Relaxed surfaces of In2C3N6 (C2/m)

Miller indices refer to the conventional cell with roughly a = 6.0 Å, b = 10.5 Å, c = 5.2 Å, beta = 110.9°. A slab's termination, or an adsorbate's site, needn't be the most stable one. Unless it was free, the lattice is the bulk crystal's, which may come from another functional.

A (110) slab (9 C, 6 In and 18 N atoms), relaxed in r2SCAN+rVV10:
33
Lattice="5.2563 0 0 -1.1788 5.907 0 0 0 28.1361" pbc="T T F"
N 4.527 0.19 7.305
C 0.336 0.472 7.793
N 1.454 0.765 8.26
In 1.872 5.241 8.558
N 0.466 3.637 9.017
C 4.496 3.622 9.1
N 3.283 3.592 9.18
In 1.781 2.126 9.976
N 3.282 0.521 10.39
C 4.375 0.859 10.825
N 0.199 1.222 11.253
N 2.11 3.07 12.011
C 3.175 3.373 12.528
N 4.241 3.641 13.067
In 0.561 2.068 13.285
N 1.95 0.509 14.016
C 3.169 0.543 14.068
N 4.388 0.577 14.12
In -0.657 4.925 14.852
N 0.919 3.352 15.069
C 1.985 3.62 15.608
N 3.05 3.922 16.126
N -0.295 5.77 16.883
C 1.964 0.227 17.311
N 3.057 0.565 17.746
In 3.378 4.866 18.16
C 0.663 3.37 19.036
N 1.877 3.4 18.956
N -0.563 3.356 19.119
In 3.288 1.751 19.578
N 4.885 0.32 19.876
C 0.746 0.614 20.344
N 1.812 0.895 20.831

A (13-1) slab (12 C, 8 In and 24 N atoms), relaxed in r2SCAN+rVV10:
44
Lattice="6.2355 0 0 -0.5475 8.718 0 0 0 23.9543" pbc="T T F"
N 5.781 5.945 7.117
N 2.533 0.893 7.283
C 0.63 5.479 7.274
N 1.775 4.948 7.381
N 4.064 3.556 7.693
C 3.135 0.004 7.813
In 1.995 2.839 7.881
In 3.764 5.775 7.866
C 5.101 3.012 8.023
N -0.102 2.477 8.399
N 3.215 7.793 8.368
N 4.282 5.77 10.001
N 2.125 2.577 10.085
C 3.134 1.981 10.439
N -0.339 8.586 10.396
In 3.772 7.871 10.517
In 0.018 2.075 10.624
C 4.98 4.96 10.588
N 4.147 1.376 10.748
C 0.674 8.026 10.794
N 5.676 4.149 11.177
N 1.686 7.493 11.221
N 4.002 7.482 12.733
N 0.56 2.108 12.777
N 2.089 4.88 13.207
C 5.014 6.949 13.161
In -0.018 4.182 13.33
C 1.255 1.297 13.366
In 1.916 7.103 13.438
C 3.102 4.275 13.515
N -0.209 6.389 13.558
N 4.11 3.68 13.87
N 1.953 0.487 13.953
N 0.102 3.779 15.555
N 2.473 7.182 15.586
C 1.135 3.245 15.932
In 2.472 0.482 16.088
In 4.24 3.418 16.073
C 3.101 6.253 16.142
N 2.171 2.7 16.261
N 4.461 1.309 16.573
C 5.606 0.778 16.68
N 3.703 5.364 16.671
N 0.454 0.312 16.837

A (100) slab (12 C, 8 In and 24 N atoms), relaxed in r2SCAN+rVV10:
44
Lattice="5.2563 0 0 0 10.4447 0 0 0 23.7789" pbc="T T F"
N 4.473 2.166 7.095
N 4.473 8.279 7.095
N 1.809 5.222 7.395
C 0.574 5.222 7.614
C 0.267 2.173 7.694
C 0.267 8.271 7.694
N 4.643 5.222 7.807
In 3.043 3.498 7.869
In 3.043 6.946 7.869
N 1.358 2.177 8.291
N 1.358 8.268 8.291
N 3.264 3.278 10.022
N 3.264 7.166 10.022
N 3.075 0 10.333
C 4.295 0 10.402
In 1.667 1.728 10.446
In 1.667 8.716 10.446
N 0.26 0 10.471
C 4.353 3.292 10.584
C 4.353 7.153 10.584
N 0.183 3.27 11.135
N 0.183 7.174 11.135
N 2.078 1.952 12.644
N 2.078 8.493 12.644
C 3.165 1.931 13.195
C 3.165 8.514 13.195
In 0.594 3.494 13.333
N 2.001 5.222 13.308
In 0.594 6.951 13.333
C 3.223 5.222 13.377
N 4.442 5.222 13.446
N 4.253 1.944 13.757
N 4.253 8.501 13.757
N 0.903 3.045 15.488
N 0.903 7.399 15.488
In 4.474 1.724 15.91
In 4.474 8.721 15.91
N 2.874 0 15.972
C 1.994 3.049 16.085
C 1.994 7.396 16.085
C 1.687 0 16.165
N 0.452 0 16.384
N 3.044 3.057 16.684
N 3.044 7.388 16.684
